Relaxed surfaces of Mo2Tc3AlW (P4/mmm)

Miller indices refer to the conventional cell with roughly a = 3.1 Å, c = 21.4 Å. A slab's termination, or an adsorbate's site, needn't be the most stable one. Unless it was free, the lattice is the bulk crystal's, which may come from another functional.

A (001) slab (2 Al, 4 Mo, 6 Tc and 2 W atoms), relaxed in PBEsol with the first 8 atoms held:
14
Lattice="3.0904 0 0 0 3.0904 0 0 0 34.5998" pbc="T T F"
Tc 1.545 1.545 11.862
Al 0 0 13.34
Tc 1.545 1.545 14.929
W 0 0 16.343
Tc 1.545 1.545 17.969
Mo 0 0 19.525
Mo 1.545 1.545 21.079
Mo 0 0 22.633
Al 0 0 7.463
Tc 1.545 1.545 8.796
Mo 0 0 10.372
Tc 1.545 1.545 24.184
W 0 0 25.834
Tc 1.545 1.545 27.127

A (110) slab (10 Al, 20 Mo, 30 Tc and 10 W atoms), relaxed in PBEsol:
70
Lattice="4.3704 0 0 0 21.4487 0 0 0 23.4809" pbc="T T F"
Al 0 2.986 7.237
Al 0 18.462 7.237
Mo 0 0 7.431
W 0 5.941 7.392
Mo 0 9.135 7.397
Mo 2.185 10.724 7.384
Mo 0 12.313 7.397
W 0 15.508 7.392
Tc 2.185 1.498 7.507
Tc 2.185 4.535 7.486
Tc 2.185 7.612 7.533
Tc 2.185 13.837 7.533
Tc 2.185 16.914 7.486
Tc 2.185 19.951 7.507
Mo 2.185 0 9.532
W 2.185 5.98 9.511
Tc 0 7.61 9.547
Mo 2.185 9.176 9.52
Mo 0 10.724 9.498
Mo 2.185 12.273 9.52
Tc 0 13.838 9.547
W 2.185 15.469 9.511
Tc 0 1.507 9.551
Al 2.185 3.006 9.632
Tc 0 4.573 9.565
Tc 0 16.875 9.565
Al 2.185 18.442 9.632
Tc 0 19.942 9.551
Mo 0 0 11.74
Tc 2.185 1.497 11.74
Al 0 2.998 11.74
Tc 2.185 4.595 11.74
W 0 6.002 11.74
Tc 2.185 7.631 11.74
Mo 0 9.168 11.74
Mo 2.185 10.724 11.74
Mo 0 12.28 11.74
Tc 2.185 13.818 11.74
W 0 15.446 11.74
Tc 2.185 16.854 11.74
Al 0 18.451 11.74
Tc 2.185 19.952 11.74
Al 2.185 3.006 13.849
Al 2.185 18.442 13.849
Mo 2.185 0 13.949
Tc 0 1.507 13.93
Tc 0 4.573 13.916
Tc 0 7.61 13.934
Tc 0 13.838 13.934
Tc 0 16.875 13.916
Tc 0 19.942 13.93
W 2.185 5.98 13.97
Mo 2.185 9.176 13.961
Mo 0 10.724 13.983
Mo 2.185 12.273 13.961
W 2.185 15.469 13.97
Tc 2.185 7.612 15.948
Tc 2.185 13.837 15.948
Mo 0 0 16.049
Tc 2.185 1.498 15.974
Tc 2.185 4.535 15.995
Tc 2.185 16.914 15.995
Tc 2.185 19.951 15.974
W 0 5.941 16.089
Mo 0 9.135 16.084
Mo 2.185 10.724 16.097
Mo 0 12.313 16.084
W 0 15.508 16.089
Al 0 2.986 16.244
Al 0 18.462 16.244

A (107) slab (10 Al, 20 Mo, 30 Tc and 10 W atoms), relaxed in PBEsol:
70
Lattice="3.0904 0 0 0 30.4634 0 0 0 23.6426" pbc="T T F"
W 0 4.248 7.464
Mo 0 8.648 7.478
Mo 1.545 10.861 7.454
Mo 0 13.097 7.497
Tc 1.545 19.558 7.531
Al 0 21.784 7.486
Tc 1.545 24.001 7.536
Al 0 30.325 7.48
Tc 1.545 2.141 7.563
Tc 1.545 6.366 7.572
Tc 1.545 15.266 7.551
W 0 17.566 7.593
Mo 0 26.119 7.577
Tc 1.545 28.129 7.557
W 0 1.954 9.577
Tc 1.545 4.204 9.624
Mo 0 6.447 9.633
Mo 1.545 8.651 9.586
Mo 0 10.859 9.562
Tc 1.545 13.019 9.615
W 0 15.308 9.615
Mo 0 23.807 9.608
Tc 1.545 26.013 9.639
Tc 1.545 17.407 9.655
Al 0 19.567 9.716
Tc 1.545 21.666 9.669
Al 0 28.146 9.711
Tc 1.545 30.322 9.707
Tc 1.545 2.054 11.832
Mo 0 4.239 11.843
Mo 1.545 6.454 11.821
Mo 0 8.668 11.8
Tc 1.545 10.853 11.811
W 0 13.107 11.823
Tc 1.545 15.189 11.761
Mo 0 21.685 11.821
Tc 1.545 23.838 11.784
Al 0 25.982 11.79
W 0 30.264 11.82
Al 0 17.388 11.853
Tc 1.545 19.532 11.858
Tc 1.545 28.181 11.882
Tc 1.545 13.049 13.935
Al 0 15.225 13.932
Al 0 23.804 13.926
Mo 0 6.461 14.01
Tc 1.545 8.703 14.019
Tc 1.545 17.357 14.004
Mo 0 19.564 14.035
Tc 1.545 21.704 13.974
Tc 1.545 25.964 13.988
W 0 28.062 14.028
Tc 1.545 30.351 14.028
Mo 0 2.049 14.081
Mo 1.545 4.256 14.057
W 0 10.953 14.066
W 0 25.804 16.049
Tc 1.545 6.541 16.071
Tc 1.545 10.767 16.08
Tc 1.545 15.242 16.085
Mo 0 17.252 16.066
Tc 1.545 19.369 16.106
Tc 1.545 23.813 16.111
Tc 1.545 28.105 16.091
Mo 0 30.274 16.146
Mo 1.545 2.046 16.189
Mo 0 4.259 16.164
W 0 8.659 16.179
Al 0 13.045 16.162
Al 0 21.586 16.157
